Relaxed structures from a DFT study of randomly placed Al atoms on Ta sites in Ta (Im-3m); 12.0 per 100 lattice sites

They can include metastable forms, forms that only their symmetry keeps from distorting, and reference structures, such as a clean host or a free molecule. Many lattices were held, and may come from another functional. Learned potentials proposed many of the starting structures, and made any amorphous part.

A periodic cell (24 Al and 176 Ta atoms), relaxed in PBEsol with the lattice free:
200
Lattice="-3.2425 -6.4894 -13.1379 3.2472 -12.9964 6.5762 -14.6023 -1.6232 4.9297" pbc="T T T"
Ta -4.853 -8.099 -11.525
Ta -3.253 -9.753 -9.886
Ta -6.471 -9.709 -9.858
Ta -6.471 -6.468 -9.878
Ta -3.301 -6.515 -9.831
Ta -11.431 -8.127 -8.263
Al -1.456 -14.658 -8.194
Ta -8.057 -11.364 -8.196
Ta -4.873 -11.416 -8.224
Ta -1.63 -11.389 -8.249
Ta -14.646 -8.108 -8.218
Ta -8.128 -8.116 -8.243
Ta -4.842 -8.12 -8.177
Al -1.662 -8.136 -8.206
Ta -4.861 -4.831 -8.204
Ta -3.197 -16.192 -6.58
Ta -9.76 -12.989 -6.62
Ta -3.224 -13.035 -6.615
Ta -12.942 -9.799 -6.571
Al -9.787 -9.774 -6.637
Ta -6.479 -9.757 -6.561
Ta -3.21 -9.81 -6.561
Ta -13.033 -6.508 -6.559
Ta -9.741 -6.538 -6.582
Ta -6.486 -6.506 -6.599
Ta -6.541 -16.246 -6.534
Ta -6.499 -12.979 -6.52
Ta -16.223 -9.689 -6.522
Ta -3.227 -6.496 -6.541
Al -12.936 -12.961 -6.428
Ta -8.212 -17.815 -4.953
Ta -1.545 -14.581 -4.98
Ta -4.888 -8.168 -4.961
Ta -1.55 -8.207 -5.004
Ta -4.936 -17.85 -4.925
Ta -1.593 -17.819 -4.918
Ta -14.567 -14.624 -4.924
Ta -11.263 -14.628 -4.88
Ta -8.177 -14.626 -4.922
Ta -4.868 -14.618 -4.933
Ta -11.298 -11.357 -4.877
Ta -8.121 -11.385 -4.91
Ta -4.845 -11.379 -4.898
Ta -1.574 -11.405 -4.945
Ta -14.595 -11.313 -4.9
Ta -14.523 -8.183 -4.885
Ta -11.378 -8.128 -4.919
Ta -8.106 -8.087 -4.919
Ta -8.076 -4.899 -4.946
Ta -1.617 -4.852 -4.928
Ta -4.897 -4.835 -4.936
Al -3.213 -6.56 -3.428
Ta -9.803 -19.467 -3.314
Ta -6.527 -19.477 -3.273
Ta -12.915 -16.302 -3.324
Ta -6.523 -16.233 -3.287
Ta -3.241 -16.23 -3.315
Ta -12.968 -12.982 -3.33
Ta -6.463 -12.99 -3.257
Ta -3.176 -12.997 -3.306
Al 0.012 -12.995 -3.258
Ta -6.476 -9.753 -3.279
Ta -9.7 -9.721 -3.278
Ta -3.195 -9.713 -3.296
Ta -16.261 -6.452 -3.335
Ta -12.962 -6.492 -3.286
Ta -9.734 -6.457 -3.3
Ta -6.444 -6.512 -3.287
Ta -3.232 -3.271 -3.265
Ta -6.494 -3.238 -3.271
Ta -0.035 -16.161 -3.247
Ta -9.726 -13.026 -3.244
Ta -12.967 -9.754 -3.241
Al -9.752 -16.244 -3.097
Al -14.512 -14.598 -1.735
Ta -14.609 -11.467 -1.697
Ta -11.359 -11.378 -1.699
Al -14.667 -8.065 -1.7
Ta -11.322 -8.089 -1.664
Ta -14.615 -4.906 -1.656
Ta -4.82 -4.926 -1.65
Ta -14.537 -21.004 -1.606
Ta -14.494 -17.969 -1.635
Ta -11.448 -17.941 -1.609
Ta -8.125 -17.924 -1.591
Ta -4.892 -17.882 -1.647
Ta -11.456 -14.595 -1.6
Ta -8.065 -14.586 -1.561
Ta -4.839 -14.604 -1.616
Ta -1.62 -14.575 -1.589
Ta -8.108 -11.376 -1.637
Ta -4.807 -11.34 -1.633
Ta -1.59 -11.331 -1.608
Ta -8.078 -8.096 -1.62
Ta -4.834 -8.092 -1.634
Ta -1.61 -8.126 -1.617
Ta -1.633 -4.984 -1.629
Ta -11.362 -4.9 -1.625
Ta -8.057 -4.871 -1.601
Al -1.602 -1.559 -1.625
Al -13.04 -9.761 -0.172
Ta -13.006 -16.256 -0.002
Ta -9.78 -16.228 -0.005
Ta -6.5 -16.243 0.02
Ta -3.257 -16.236 -0.01
Ta 0.007 -16.216 0.028
Ta -12.994 -12.96 0.023
Ta -9.772 -12.977 0.02
Ta -6.486 -12.962 0.022
Ta -3.181 -12.976 0.04
Ta -9.754 -9.748 0.011
Ta -6.497 -9.744 -0.009
Ta -3.217 -9.731 0.015
Ta -13.006 -6.526 -0.002
Ta -9.765 -6.509 0.024
Ta -3.206 -3.265 0.005
Ta -9.739 -3.236 -0.041
Ta -6.456 -3.245 0
Ta 0.038 -3.24 0.014
Al -0.014 -12.971 0.137
Ta 0.01 -9.77 0.071
Ta -6.434 -6.507 0.06
Al -3.255 -6.528 0.141
Ta 0.011 -6.478 0.092
Al -12.953 -19.518 0.216
Ta -8.139 -17.883 1.597
Ta -8.115 -14.608 1.637
Ta -4.826 -14.599 1.621
Ta -11.478 -8.239 1.591
Ta -14.601 -8.147 1.635
Ta -8.124 -8.101 1.649
Ta -8.106 -4.878 1.641
Ta -11.443 -4.815 1.563
Ta -4.866 -4.776 1.649
Ta -4.892 -1.615 1.645
Ta -11.325 -17.829 1.683
Ta -1.641 -14.674 1.702
Ta 1.628 -14.653 1.694
Ta -11.41 -14.591 1.651
Ta -4.906 -11.372 1.667
Ta -14.541 -11.3 1.655
Ta -11.409 -11.311 1.658
Ta -8.139 -11.344 1.683
Ta -1.628 -11.308 1.701
Ta 1.618 -11.34 1.707
Ta -4.87 -8.234 1.655
Ta -1.596 -8.167 1.719
Ta -14.61 -4.918 1.678
Ta -1.631 -4.861 1.66
Ta -8.115 -1.664 1.671
Al -9.947 -6.488 3.088
Ta -3.297 -6.469 3.205
Al -6.457 -16.255 3.282
Ta -12.999 -16.208 3.336
Ta -9.755 -16.25 3.283
Ta -6.476 -13.052 3.332
Ta -12.967 -12.987 3.332
Ta -9.8 -12.99 3.272
Al -3.241 -12.985 3.343
Ta -0.032 -12.938 3.307
Ta -3.291 -9.811 3.296
Ta -9.791 -9.7 3.281
Ta -6.52 -9.689 3.345
Ta -12.982 -6.539 3.287
Al -6.363 -6.489 3.254
Ta 0.035 -6.524 3.341
Ta -9.768 -3.301 3.268
Ta -6.514 -3.292 3.328
Ta -13.037 -3.215 3.283
Ta 0.014 -9.734 3.351
Al -12.963 -9.737 3.463
Ta -8.243 -7.942 4.793
Ta -8.211 -4.998 4.837
Ta -8.156 -14.644 4.89
Ta -8.123 -11.372 4.907
Ta 1.683 -11.338 4.905
Ta -4.761 -8.086 4.89
Al -1.756 -8.12 4.914
Ta -11.382 -4.852 4.947
Ta -4.824 -14.657 4.96
Ta -1.571 -14.653 4.956
Ta -11.374 -14.562 4.974
Al -11.284 -11.392 5.04
Ta -4.932 -11.383 4.982
Ta -1.626 -11.329 4.981
Ta -11.312 -8.038 4.978
Al -6.548 -9.539 6.352
Ta -9.786 -16.251 6.548
Al -6.522 -13.118 6.552
Ta -9.625 -13.011 6.616
Ta -3.27 -12.979 6.569
Ta 0.035 -12.915 6.608
Ta -12.976 -9.731 6.575
Ta -9.652 -9.63 6.552
Ta -12.942 -6.495 6.593
Ta -11.267 -11.326 8.113
Ta -7.965 -11.248 8.105
Ta -8.101 -14.719 8.21
Ta -11.347 -14.604 8.183
Al -9.651 -12.955 9.658

A periodic cell (24 Al and 176 Ta atoms), relaxed in PBEsol with the lattice free:
200
Lattice="-0.0062 -6.49 -13.0518 -13.0722 -6.4885 3.2561 -6.5559 13.0035 -6.5404" pbc="T T T"
Al -8.184 4.863 -17.938
Ta -9.808 0.05 -16.319
Ta -3.283 0.006 -16.313
Ta -16.345 0.067 -16.338
Ta -9.856 3.244 -16.311
Ta -13.116 3.284 -16.305
Ta -6.506 3.26 -16.304
Ta -6.559 6.527 -16.293
Ta -18.011 -1.578 -14.707
Ta -14.702 -1.589 -14.702
Ta -11.455 -1.612 -14.707
Ta -4.922 -1.638 -14.679
Ta -18.005 1.586 -14.66
Ta -11.476 1.62 -14.7
Ta -8.159 1.641 -14.698
Ta -4.925 1.594 -14.667
Ta -8.165 4.863 -14.749
Ta -4.914 4.871 -14.668
Ta -11.472 4.953 -14.728
Ta -8.2 -1.621 -14.632
Ta -14.681 1.617 -14.634
Ta -6.554 -3.318 -13.056
Al -16.355 -3.233 -13.055
Ta -13.079 0.002 -13.056
Ta -9.836 0.003 -13.078
Ta -6.548 -0.026 -13.054
Ta -3.306 -0.027 -13.051
Ta -16.351 3.287 -13.081
Al -9.826 3.311 -13.068
Ta -6.522 3.265 -13.063
Ta -9.729 6.445 -13.055
Al -6.572 6.519 -13.085
Ta -13.12 -6.507 -13.047
Ta -3.272 -6.487 -13.045
Ta -13.112 -3.262 -13.028
Ta -9.827 -3.289 -13.032
Ta -3.288 -3.256 -13.021
Ta -16.35 -0.022 -13.044
Ta -13.045 3.307 -13.018
Ta -6.531 9.702 -13.032
Ta -11.467 -4.955 -11.462
Ta -17.973 1.653 -11.467
Ta -14.721 -8.125 -11.441
Ta -11.388 -8.135 -11.427
Ta -8.228 -8.129 -11.414
Ta -4.913 -8.141 -11.425
Ta -14.722 -4.88 -11.375
Ta -8.19 -4.877 -11.392
Ta -4.882 -4.864 -11.444
Ta -1.65 -4.896 -11.411
Ta -8.175 -1.691 -11.42
Ta -4.919 -1.654 -11.429
Ta -14.706 -1.602 -11.366
Ta -11.495 -1.596 -11.448
Ta -1.657 -1.589 -11.371
Ta -14.714 1.64 -11.442
Ta -11.431 1.628 -11.447
Ta -8.177 1.588 -11.448
Ta -4.92 1.606 -11.41
Ta -14.719 4.925 -11.384
Ta -11.448 4.918 -11.369
Ta -8.148 4.863 -11.392
Ta -4.887 4.871 -11.407
Ta -8.186 8.156 -11.442
Ta -9.774 3.242 -9.85
Ta -9.758 6.542 -9.851
Ta -13.085 -9.746 -9.761
Ta -13.073 -6.547 -9.801
Ta -9.812 -6.48 -9.791
Ta -6.538 -6.46 -9.833
Ta -3.276 -6.477 -9.809
Al -9.945 -3.25 -9.803
Ta -13.116 -3.24 -9.778
Ta -9.816 -0.031 -9.801
Ta -6.572 -0.025 -9.81
Ta -16.38 0.057 -9.814
Ta -13.056 0.083 -9.786
Ta -16.38 3.242 -9.817
Ta -6.521 3.23 -9.817
Ta -13.105 3.273 -9.779
Ta -6.535 6.505 -9.785
Ta -13.063 6.584 -9.804
Ta -6.529 9.803 -9.819
Al -9.767 -9.761 -9.661
Al -6.453 -3.294 -9.75
Ta -16.341 -3.25 -9.728
Ta -3.322 -3.18 -9.733
Ta -3.349 -0.084 -9.712
Al -11.346 4.919 -8.267
Ta -11.498 -4.893 -8.172
Ta -8.166 -4.824 -8.161
Ta -1.696 -4.827 -8.171
Ta -8.162 -1.66 -8.207
Al -14.716 -1.487 -8.161
Ta -8.197 1.61 -8.205
Ta -4.929 1.614 -8.151
Ta -14.733 1.666 -8.173
Ta -11.422 1.704 -8.193
Ta -8.204 4.846 -8.178
Ta -17.942 4.933 -8.179
Al -14.834 4.97 -8.216
Ta -8.183 8.164 -8.219
Ta -11.449 -8.102 -8.133
Ta -8.126 -8.043 -8.15
Al -14.727 -5.006 -8.142
Al -4.861 -4.967 -8.093
Ta -11.488 -1.577 -8.139
Al -1.518 -1.636 -8.136
Al -5.06 -1.533 -8.08
Ta -17.976 1.652 -8.138
Ta -4.927 4.862 -8.146
Ta -11.435 8.101 -8.141
Ta -4.944 8.135 -8.145
Ta -13.082 -9.776 -6.552
Ta -16.312 -3.261 -6.552
Ta -13.13 -3.231 -6.576
Ta -9.836 -3.223 -6.584
Ta -3.329 -3.15 -6.588
Ta -3.227 0.023 -6.579
Ta -3.292 3.226 -6.567
Ta -13.064 3.35 -6.612
Ta -13.047 6.464 -6.584
Ta -9.831 9.73 -6.562
Ta -6.542 9.762 -6.551
Ta -13.042 -6.521 -6.536
Ta -9.825 -6.477 -6.529
Ta -6.554 -6.473 -6.472
Ta -6.544 -3.232 -6.533
Ta -9.85 0.038 -6.543
Al -6.649 0.027 -6.502
Ta -16.381 0.069 -6.497
Ta -13.08 0.128 -6.508
Ta -6.593 3.206 -6.49
Ta -16.346 3.286 -6.52
Ta -9.832 3.267 -6.525
Al -9.773 6.544 -6.507
Ta -6.604 6.511 -6.521
Ta -16.364 6.626 -6.529
Ta -14.722 -4.9 -4.961
Ta -11.477 -4.851 -4.978
Ta -4.85 -4.873 -4.997
Ta -11.467 -1.581 -4.965
Ta -11.457 -8.121 -4.895
Ta -8.173 -4.811 -4.944
Ta -14.726 -1.586 -4.946
Al -8.215 -1.642 -4.904
Ta -4.898 -1.56 -4.948
Ta -1.634 -1.612 -4.948
Ta -8.239 1.646 -4.885
Ta -4.908 1.58 -4.883
Ta -14.733 1.696 -4.895
Ta -11.433 1.703 -4.891
Ta -8.213 4.861 -4.909
Ta -4.936 4.881 -4.919
Ta -17.981 4.956 -4.91
Ta -14.708 4.955 -4.936
Ta -11.491 8.15 -4.907
Ta -4.941 8.107 -4.918
Ta -14.687 8.175 -4.942
Al -11.454 4.854 -4.824
Ta -8.155 8.162 -4.849
Al -9.91 -3.248 -3.378
Ta -13.04 -6.419 -3.263
Ta -9.854 -6.397 -3.324
Al -6.398 -3.272 -3.317
Ta -13.073 -3.229 -3.336
Ta -3.301 -3.246 -3.304
Ta -16.343 0.014 -3.295
Ta -13.074 0.03 -3.33
Ta -9.814 0.01 -3.301
Ta -6.566 -0.018 -3.268
Ta -3.264 -0.001 -3.289
Al -6.571 3.232 -3.261
Ta -16.367 3.28 -3.27
Ta -3.276 3.255 -3.284
Ta -13.094 6.542 -3.302
Ta -6.564 6.473 -3.266
Ta -13.148 3.243 -3.228
Ta -9.786 3.241 -3.243
Ta -8.196 -1.69 -1.775
Ta -11.447 -4.827 -1.652
Ta -8.171 -4.788 -1.726
Ta -14.718 -1.614 -1.65
Al -11.458 -1.607 -1.691
Ta -4.9 -1.608 -1.651
Ta -14.699 -4.834 -1.642
Ta -1.662 -1.62 -1.621
Ta -14.726 1.608 -1.648
Ta -11.457 1.594 -1.602
Ta -8.203 1.557 -1.614
Ta -4.896 1.611 -1.648
Ta -1.635 1.625 -1.63
Al -9.778 -3.23 -0.061
Ta -6.57 -3.216 -0.061
Ta -13.072 -6.46 -0.019
Ta -13.048 -3.236 -0.024
Ta -9.777 -0.08 -0.046
Al -6.579 -0.048 -0.006
Ta -11.43 -4.788 1.629
Ta -13.065 -6.472 3.239

A periodic cell (24 Al and 176 Ta atoms), relaxed in PBEsol with the lattice free:
200
Lattice="-0.0058 -6.5251 13.0514 -0.0032 -13.0651 -6.533 16.2558 0.0061 -0.0041" pbc="T T T"
Ta 11.365 -11.46 -4.872
Ta 1.606 -11.397 -4.942
Ta 4.858 -11.395 -4.895
Al 8.138 -11.419 -4.919
Ta 14.679 -11.408 -4.937
Al 0.019 -13.069 -3.279
Ta 3.206 -13.053 -3.317
Ta 6.501 -13.085 -3.26
Ta 9.734 -13.081 -3.254
Ta 13.018 -13.056 -3.288
Ta 3.25 -9.781 -3.284
Ta 9.77 -9.783 -3.275
Ta 13.005 -9.806 -3.281
Ta 16.236 -9.788 -3.258
Ta 3.246 -6.545 -3.251
Ta 6.511 -9.797 -3.236
Ta 0.008 -6.523 -3.237
Ta 4.842 -11.421 -1.66
Ta 8.127 -11.43 -1.658
Ta 11.4 -11.443 -1.656
Ta 11.381 -8.142 -1.664
Ta 1.623 -4.866 -1.661
Ta 8.109 -4.873 -1.655
Ta 11.363 -4.87 -1.661
Ta 1.61 -14.705 -1.6
Ta 4.839 -14.707 -1.632
Ta 8.132 -14.7 -1.621
Ta 11.376 -14.717 -1.634
Ta 14.621 -14.701 -1.618
Ta 1.645 -11.42 -1.638
Ta 14.617 -11.418 -1.623
Ta 1.62 -8.175 -1.647
Ta 4.873 -8.153 -1.613
Ta 8.137 -8.151 -1.635
Ta 14.621 -8.177 -1.607
Ta 4.87 -4.894 -1.62
Ta 14.632 -4.891 -1.637
Ta 9.78 -13.044 -0.065
Ta 16.223 -16.341 0.036
Ta 3.253 -13.051 -0.006
Ta 6.473 -13.053 -0.029
Ta 12.97 -13.084 0.012
Ta 16.245 -13.053 -0.001
Ta 0.033 -9.813 -0.01
Ta 3.242 -9.784 0.043
Ta 6.493 -9.817 0
Ta 9.761 -9.803 -0.021
Ta 12.978 -9.78 0.023
Ta 3.223 -6.526 0.018
Ta 6.518 -6.532 0.014
Ta 9.77 -6.52 0.001
Ta 12.989 -6.514 -0.026
Ta 16.246 -6.487 0.007
Ta 0 -3.269 -0.021
Ta 3.261 -3.25 -0.026
Ta 13.021 -3.279 -0.017
Ta 6.483 -3.244 0.015
Ta 9.743 -3.22 -0.027
Al 8.165 -14.673 1.542
Ta 1.609 -14.703 1.626
Ta 4.916 -14.683 1.62
Ta 11.312 -14.704 1.645
Ta 14.586 -14.672 1.572
Ta 14.664 -11.489 1.6
Ta 4.871 -11.45 1.638
Ta 11.371 -11.408 1.61
Ta 4.88 -8.167 1.64
Ta 8.136 -8.155 1.641
Ta 11.415 -8.189 1.64
Al 14.645 -8.175 1.632
Ta 1.615 -4.86 1.636
Ta 4.893 -4.871 1.62
Ta 8.139 -4.896 1.617
Ta 11.361 -4.899 1.611
Ta 14.611 -4.843 1.615
Ta 1.627 -1.656 1.59
Ta 4.847 -1.636 1.621
Ta 8.121 -1.602 1.597
Ta 11.404 -1.623 1.614
Ta 14.629 -1.63 1.636
Ta 1.606 -11.454 1.66
Ta 8.13 -11.473 1.652
Ta 1.576 -8.15 1.674
Al 16.19 -16.276 3.212
Ta 3.303 -13.121 3.244
Ta 16.227 -13.12 3.215
Ta 9.773 -9.837 3.231
Ta 3.271 -6.491 3.235
Ta 9.769 -6.547 3.237
Ta 16.224 -6.464 3.217
Ta 3.271 -16.286 3.254
Al 6.537 -16.326 3.261
Ta 13.002 -16.296 3.254
Ta 9.762 -16.248 3.288
Ta 6.521 -13.074 3.279
Al 12.981 -13.052 3.258
Ta 9.741 -13.036 3.291
Ta 13.068 -9.865 3.253
Ta -0.001 -9.804 3.302
Ta 3.207 -9.812 3.28
Ta 6.479 -9.798 3.255
Ta 6.484 -6.539 3.279
Al 13.015 -6.501 3.256
Ta 3.237 -3.26 3.27
Ta 6.519 -3.255 3.27
Ta 9.752 -3.269 3.264
Ta 12.989 -3.29 3.288
Ta 16.241 -3.255 3.257
Ta 11.387 -17.921 4.844
Al 1.617 -11.565 4.812
Ta 14.668 -8.162 4.842
Ta 4.863 -17.956 4.897
Ta 14.645 -17.951 4.868
Al 1.592 -17.852 4.86
Ta 8.152 -17.888 4.925
Ta 1.599 -14.687 4.883
Ta 4.881 -14.696 4.851
Ta 11.375 -14.706 4.851
Al 14.613 -14.679 4.916
Ta 14.682 -11.462 4.893
Ta 4.843 -11.434 4.907
Ta 8.095 -11.431 4.895
Ta 11.372 -11.406 4.907
Ta 4.806 -8.18 4.917
Ta 8.146 -8.192 4.894
Al 11.371 -8.218 4.887
Al 1.611 -8.053 4.867
Ta 1.593 -4.901 4.916
Ta 4.865 -4.905 4.908
Ta 8.148 -4.914 4.908
Ta 11.359 -4.916 4.869
Ta 14.631 -4.908 4.928
Al 8.131 -14.699 4.988
Ta -0.001 -19.55 6.484
Al 3.21 -19.578 6.501
Ta 6.472 -19.553 6.516
Ta 13.015 -19.549 6.497
Ta 0.01 -16.294 6.548
Ta 3.265 -16.283 6.497
Ta 6.448 -16.3 6.543
Ta 9.818 -16.34 6.518
Al 12.983 -16.337 6.52
Ta 0.013 -13.093 6.516
Al 3.246 -13.087 6.539
Ta 6.455 -13.076 6.531
Al 9.758 -13.032 6.544
Ta 12.973 -13.029 6.514
Ta 0.082 -9.826 6.5
Ta 3.188 -9.845 6.507
Ta 6.43 -9.813 6.509
Ta 13.087 -9.797 6.472
Ta 13.011 -6.579 6.504
Ta 6.522 -6.518 6.522
Ta 9.771 -6.496 6.496
Ta 6.489 -3.276 6.523
Ta 9.743 -3.323 6.513
Al 12.971 -3.277 6.536
Ta 9.702 -9.813 6.554
Ta 3.243 -6.534 6.575
Ta 16.215 -6.52 6.56
Ta 3.272 -3.287 6.556
Ta 8.11 -14.716 8.138
Ta 11.388 -14.669 8.135
Ta 14.658 -11.451 8.129
Ta 8.101 -8.159 8.132
Ta 11.387 -8.172 8.106
Ta 14.636 -8.146 8.119
Ta 1.594 -14.689 8.15
Ta 4.884 -14.685 8.191
Ta 14.611 -14.671 8.152
Al 1.62 -11.421 8.233
Ta 4.847 -11.431 8.16
Ta 8.05 -11.4 8.162
Ta 11.38 -11.399 8.151
Ta 1.622 -8.167 8.172
Ta 4.873 -8.153 8.159
Ta 1.649 -4.914 8.172
Ta 4.885 -4.903 8.166
Ta 8.144 -4.865 8.151
Al 11.371 -4.902 8.183
Ta 14.587 -4.89 8.178
Ta 6.467 -13.057 9.776
Ta 9.72 -13.059 9.751
Ta 13.015 -13.048 9.773
Al 3.291 -9.774 9.8
Ta 6.454 -9.773 9.79
Ta 9.767 -9.752 9.762
Ta 13.043 -9.756 9.763
Ta 16.173 -9.784 9.759
Ta 0.03 -6.547 9.77
Ta 3.197 -6.517 9.794
Ta 6.533 -6.461 9.798
Al 9.725 -6.537 9.807
Ta 13.033 -6.529 9.773
Al 1.594 -8.225 11.394
Ta 4.9 -8.098 11.404
Ta 8.064 -8.145 11.43
Ta 11.411 -8.139 11.418
Ta 14.65 -8.118 11.432
Ta 9.781 -6.519 13.027

A periodic cell (200 Ta atoms), relaxed in PBEsol with the lattice free:
200
Lattice="-3.2814 -6.5479 -13.1098 3.2751 -13.0644 6.5406 -14.7415 -1.6327 4.9079" pbc="T T T"
Ta -4.919 -8.181 -11.474
Ta -6.557 -9.814 -9.838
Ta -3.281 -9.813 -9.837
Ta -6.556 -6.546 -9.835
Ta -3.28 -6.545 -9.834
Ta -1.644 -14.713 -8.203
Ta -8.195 -11.446 -8.202
Ta -4.919 -11.445 -8.201
Ta -1.643 -11.445 -8.2
Ta -14.747 -8.18 -8.201
Ta -11.47 -8.179 -8.2
Ta -8.194 -8.179 -8.199
Ta -4.918 -8.178 -8.198
Ta -1.642 -8.177 -8.197
Ta -4.918 -4.91 -8.195
Ta -6.558 -16.346 -6.568
Ta -3.282 -16.345 -6.567
Ta -13.109 -13.08 -6.567
Ta -9.833 -13.079 -6.566
Ta -6.557 -13.078 -6.565
Ta -3.281 -13.078 -6.564
Ta -16.385 -9.813 -6.565
Ta -13.109 -9.812 -6.564
Ta -9.833 -9.812 -6.563
Ta -6.556 -9.811 -6.562
Ta -3.28 -9.81 -6.561
Ta -13.108 -6.545 -6.561
Ta -9.832 -6.544 -6.56
Ta -6.556 -6.543 -6.559
Ta -3.279 -6.542 -6.558
Ta -8.196 -17.979 -4.932
Ta -4.919 -17.978 -4.931
Ta -1.643 -17.978 -4.93
Ta -14.747 -14.713 -4.931
Ta -11.471 -14.712 -4.93
Ta -8.195 -14.711 -4.929
Ta -4.919 -14.71 -4.928
Ta -1.643 -14.71 -4.927
Ta -14.746 -11.445 -4.928
Ta -11.47 -11.444 -4.927
Ta -8.194 -11.443 -4.926
Ta -4.918 -11.443 -4.925
Ta -1.642 -11.442 -4.924
Ta -14.746 -8.177 -4.925
Ta -11.47 -8.176 -4.924
Ta -8.194 -8.176 -4.923
Ta -4.918 -8.175 -4.922
Ta -1.641 -8.174 -4.921
Ta -8.193 -4.908 -4.92
Ta -4.917 -4.907 -4.92
Ta -1.641 -4.906 -4.918
Ta -9.834 -19.612 -3.296
Ta -6.557 -19.611 -3.295
Ta -13.109 -16.345 -3.294
Ta -9.833 -16.344 -3.293
Ta -6.557 -16.343 -3.292
Ta -3.281 -16.342 -3.291
Ta -0.004 -16.342 -3.29
Ta -13.108 -13.077 -3.291
Ta -9.832 -13.076 -3.29
Ta -6.556 -13.075 -3.289
Ta -3.28 -13.075 -3.288
Ta -0.004 -13.074 -3.287
Ta -13.108 -9.809 -3.288
Ta -9.832 -9.808 -3.287
Ta -6.556 -9.807 -3.286
Ta -3.279 -9.807 -3.285
Ta -0.003 -9.806 -3.284
Ta -16.383 -6.542 -3.286
Ta -13.107 -6.541 -3.285
Ta -9.831 -6.54 -3.284
Ta -6.555 -6.54 -3.284
Ta -3.279 -6.539 -3.283
Ta -6.554 -3.272 -3.281
Ta -3.278 -3.271 -3.28
Ta -14.747 -17.977 -1.658
Ta -11.471 -17.977 -1.657
Ta -8.195 -17.976 -1.656
Ta -4.919 -17.975 -1.655
Ta -14.746 -14.71 -1.655
Ta -11.47 -14.709 -1.654
Ta -8.194 -14.708 -1.653
Ta -4.918 -14.707 -1.652
Ta -1.642 -14.707 -1.652
Ta -14.746 -11.442 -1.652
Ta -11.47 -11.441 -1.651
Ta -8.194 -11.44 -1.65
Ta -4.917 -11.439 -1.65
Ta -1.641 -11.439 -1.649
Ta -14.745 -8.174 -1.649
Ta -11.469 -8.173 -1.648
Ta -8.193 -8.172 -1.648
Ta -4.917 -8.171 -1.647
Ta -1.64 -8.171 -1.646
Ta -14.744 -4.906 -1.647
Ta -11.468 -4.905 -1.646
Ta -8.192 -4.904 -1.645
Ta -4.916 -4.904 -1.644
Ta -1.64 -4.903 -1.643
Ta -1.639 -1.636 -1.64
Ta -13.109 -19.61 -0.021
Ta -13.108 -16.342 -0.018
Ta -9.832 -16.341 -0.018
Ta -6.556 -16.34 -0.017
Ta -3.28 -16.339 -0.016
Ta -0.004 -16.339 -0.015
Ta -13.108 -13.074 -0.016
Ta -9.831 -13.073 -0.015
Ta -6.555 -13.072 -0.014
Ta -3.279 -13.071 -0.013
Ta -0.003 -13.071 -0.012
Ta -13.107 -9.806 -0.013
Ta -9.831 -9.805 -0.012
Ta -6.555 -9.804 -0.011
Ta -3.278 -9.804 -0.01
Ta -0.002 -9.803 -0.009
Ta -13.106 -6.538 -0.01
Ta -9.83 -6.537 -0.009
Ta -6.554 -6.537 -0.008
Ta -3.278 -6.536 -0.007
Ta -0.001 -6.535 -0.006
Ta -9.829 -3.27 -0.006
Ta -6.553 -3.269 -0.005
Ta -3.277 -3.268 -0.004
Ta -0.001 -3.268 -0.003
Ta 0 0 0
Ta -11.47 -17.974 1.618
Ta -8.194 -17.973 1.619
Ta -11.469 -14.706 1.621
Ta -8.193 -14.705 1.622
Ta -4.917 -14.704 1.623
Ta -1.641 -14.703 1.624
Ta 1.635 -14.703 1.625
Ta -11.469 -11.438 1.624
Ta -8.193 -11.437 1.625
Ta -4.916 -11.436 1.626
Ta -1.64 -11.436 1.627
Ta 1.636 -11.435 1.628
Ta -14.744 -8.171 1.626
Ta -11.468 -8.17 1.627
Ta -8.192 -8.169 1.628
Ta -4.916 -8.169 1.629
Ta -1.639 -8.168 1.63
Ta -14.743 -4.903 1.629
Ta -11.467 -4.902 1.63
Ta -8.191 -4.902 1.631
Ta -4.915 -4.901 1.632
Ta -1.639 -4.9 1.633
Ta -8.19 -1.634 1.634
Ta -4.914 -1.634 1.635
Ta -13.107 -16.339 3.257
Ta -9.831 -16.338 3.258
Ta -6.555 -16.337 3.259
Ta -13.107 -13.071 3.26
Ta -9.83 -13.07 3.261
Ta -6.554 -13.069 3.262
Ta -3.278 -13.068 3.263
Ta -0.002 -13.068 3.264
Ta -13.106 -9.803 3.263
Ta -9.83 -9.802 3.264
Ta -6.554 -9.802 3.265
Ta -3.277 -9.801 3.266
Ta -0.001 -9.8 3.267
Ta -13.105 -6.535 3.266
Ta -9.829 -6.535 3.267
Ta -6.553 -6.534 3.268
Ta -3.277 -6.533 3.269
Ta -0.001 -6.533 3.27
Ta -13.104 -3.268 3.269
Ta -9.828 -3.267 3.27
Ta -6.552 -3.266 3.271
Ta -11.468 -14.703 4.897
Ta -8.192 -14.702 4.898
Ta -4.916 -14.701 4.899
Ta -1.64 -14.7 4.9
Ta -11.468 -11.435 4.9
Ta -8.192 -11.434 4.901
Ta -4.915 -11.433 4.902
Ta -1.639 -11.433 4.903
Ta 1.637 -11.432 4.904
Ta -11.467 -8.167 4.903
Ta -8.191 -8.167 4.904
Ta -4.915 -8.166 4.905
Ta -1.639 -8.165 4.906
Ta -11.466 -4.9 4.906
Ta -8.19 -4.899 4.907
Ta -9.83 -16.335 6.534
Ta -9.829 -13.067 6.537
Ta -6.553 -13.066 6.538
Ta -3.277 -13.066 6.539
Ta -0.001 -13.065 6.54
Ta -13.105 -9.8 6.539
Ta -9.829 -9.8 6.54
Ta -6.553 -9.799 6.541
Ta -13.104 -6.533 6.542
Ta -11.467 -14.7 8.173
Ta -8.191 -14.699 8.174
Ta -11.467 -11.432 8.176
Ta -8.19 -11.432 8.177
Ta -9.828 -13.064 9.812
